Relaxed structures: R3m MoS2(0001) on P4/nmm CaHCl(001)

5 cells of MoS2(0001) on 3 of CaHCl(001), with [10-10] along [110]; the film is strained by +1.7% and −2.2% in the plane and +0.6% along its normal. The learned potential PET-MAD placed the film on the substrate, for up to three pairs of terminations. DFT then relaxed up to 6 Å on each side of the interface, with the rest of the substrate held and the rest of the film rigid, and the same atoms of each slab alone.

The interface (18 Ca, 18 Cl, 18 H, 20 Mo and 40 S atoms), relaxed in r2SCAN+rVV10:
114
Lattice="3.8077 3.8077 0 -7.6155 3.8077 0 0 0 57.6" pbc="T T F"
Cl -5.71 3.813 7.217
Cl -1.903 3.813 7.217
Cl 1.905 3.813 7.217
Ca -3.806 1.907 8.365
Ca 0.002 1.907 8.365
Ca -3.806 5.715 8.365
H -0.001 0.002 9.675
H -1.905 1.907 9.674
H 1.902 1.907 9.674
H -3.809 3.809 9.675
H -0.001 3.809 9.675
H -1.905 5.715 9.674
Ca -5.714 3.811 10.986
Ca -1.906 3.811 10.986
Ca 1.901 3.81 10.986
Cl -3.808 1.904 12.045
Cl 0 1.904 12.045
Cl -3.808 5.712 12.045
Cl -5.712 3.808 14.089
Cl -1.904 3.808 14.089
Cl 1.904 3.808 14.089
Ca -3.808 1.904 15.149
Ca 0 1.904 15.149
Ca -3.808 5.712 15.149
H 0 0 16.471
H -1.904 1.904 16.471
H 1.904 1.904 16.471
H -3.808 3.808 16.471
H 0 3.808 16.471
H -1.904 5.712 16.471
Ca -5.712 3.808 17.793
Ca -1.904 3.808 17.793
Ca 1.904 3.808 17.793
Cl -3.808 1.904 18.853
Cl 0 1.904 18.853
Cl -3.808 5.712 18.853
Cl -5.712 3.808 20.897
Cl -1.904 3.808 20.897
Cl 1.904 3.808 20.897
Ca -0.001 1.902 21.948
Ca -3.81 5.709 21.948
Ca -0.001 5.71 21.948
H -1.904 1.902 23.247
H 1.901 1.901 23.245
H -3.81 3.804 23.245
H -0.001 3.807 23.246
H -1.907 5.709 23.25
H -3.809 7.612 23.251
Ca -1.906 3.804 24.548
Ca 1.901 3.805 24.548
Ca -5.714 3.805 24.551
Cl -3.804 1.905 25.662
Cl 0.004 1.909 25.662
Cl -3.828 5.69 25.663
S -1.347 1.256 28.815
S 1.71 2.023 28.817
S -3.624 3.551 28.817
S -0.583 4.301 28.815
S -2.854 6.601 28.825
Mo -3.111 1.777 30.369
Mo -0.063 2.536 30.369
Mo 2.985 3.302 30.374
Mo -5.389 4.067 30.379
Mo -2.346 4.825 30.375
S -1.343 1.262 31.926
S 1.704 2.026 31.929
S -3.621 3.545 31.929
S -0.578 4.305 31.926
S -2.862 6.594 31.931
S 0.391 0.712 35.021
S -1.894 2.997 35.021
S 1.152 3.758 35.021
S -4.179 5.281 35.021
S -1.132 6.043 35.021
Mo -1.377 1.228 36.578
Mo 1.669 1.99 36.578
Mo -3.662 3.513 36.578
Mo -0.616 4.274 36.578
Mo -2.9 6.559 36.578
S 0.393 0.713 38.134
S -1.892 2.998 38.134
S 1.154 3.759 38.134
S -4.176 5.282 38.134
S -1.13 6.044 38.134
S -3.163 1.727 41.261
S -0.117 2.489 41.261
S 2.929 3.25 41.261
S -5.448 4.012 41.261
S -2.402 4.773 41.261
Mo 0.4 0.721 42.818
Mo -1.885 3.005 42.818
Mo 1.161 3.767 42.818
Mo -4.17 5.29 42.818
Mo -1.123 6.051 42.818
S -3.161 1.728 44.374
S -0.115 2.49 44.374
S 2.931 3.252 44.374
S -5.446 4.013 44.374
S -2.4 4.775 44.374
S -1.423 1.186 47.407
S 1.623 1.948 47.407
S -3.708 3.471 47.407
S -0.662 4.233 47.407
S -2.947 6.517 47.407
Mo -3.192 1.701 48.962
Mo -0.146 2.463 48.962
Mo 2.9 3.224 48.962
Mo -5.477 3.986 48.962
Mo -2.43 4.748 48.962
S -1.422 1.187 50.518
S 1.624 1.948 50.518
S -3.706 3.471 50.518
S -0.66 4.233 50.518
S -2.945 6.517 50.518

The strained slab of R3m MoS2(0001) alone (20 Mo and 40 S atoms), relaxed in r2SCAN+rVV10:
60
Lattice="3.8077 3.8077 0 -7.6155 3.8077 0 0 0 35.84" pbc="T T F"
S -1.358 1.252 7.097
S 1.688 2.012 7.098
S -3.642 3.535 7.098
S -0.596 4.297 7.098
S -2.881 6.581 7.098
Mo -3.128 1.766 8.654
Mo -0.082 2.527 8.654
Mo 2.964 3.289 8.653
Mo -5.413 4.05 8.654
Mo -2.367 4.812 8.654
S -1.36 1.251 10.209
S 1.687 2.012 10.209
S -3.644 3.535 10.209
S -0.599 4.297 10.209
S -2.883 6.581 10.209
S 0.388 0.715 13.245
S -1.896 2.999 13.245
S 1.15 3.761 13.245
S -4.181 5.284 13.245
S -1.135 6.045 13.245
Mo -1.38 1.231 14.802
Mo 1.667 1.993 14.802
Mo -3.664 3.516 14.802
Mo -0.618 4.277 14.802
Mo -2.903 6.562 14.802
S 0.391 0.716 16.358
S -1.894 3 16.358
S 1.152 3.762 16.358
S -4.179 5.285 16.358
S -1.132 6.046 16.358
S -3.165 1.73 19.485
S -0.119 2.491 19.485
S 2.927 3.253 19.485
S -5.45 4.015 19.485
S -2.404 4.776 19.485
Mo 0.397 0.723 21.042
Mo -1.887 3.008 21.042
Mo 1.159 3.77 21.042
Mo -4.172 5.293 21.042
Mo -1.126 6.054 21.042
S -3.163 1.731 22.598
S -0.117 2.493 22.598
S 2.929 3.254 22.598
S -5.448 4.016 22.598
S -2.402 4.777 22.598
S -1.426 1.189 25.631
S 1.621 1.951 25.631
S -3.71 3.474 25.631
S -0.664 4.235 25.631
S -2.949 6.52 25.631
Mo -3.194 1.704 27.186
Mo -0.148 2.466 27.186
Mo 2.898 3.227 27.186
Mo -5.479 3.989 27.186
Mo -2.433 4.75 27.186
S -1.424 1.189 28.743
S 1.622 1.951 28.743
S -3.709 3.474 28.743
S -0.662 4.235 28.743
S -2.947 6.52 28.743
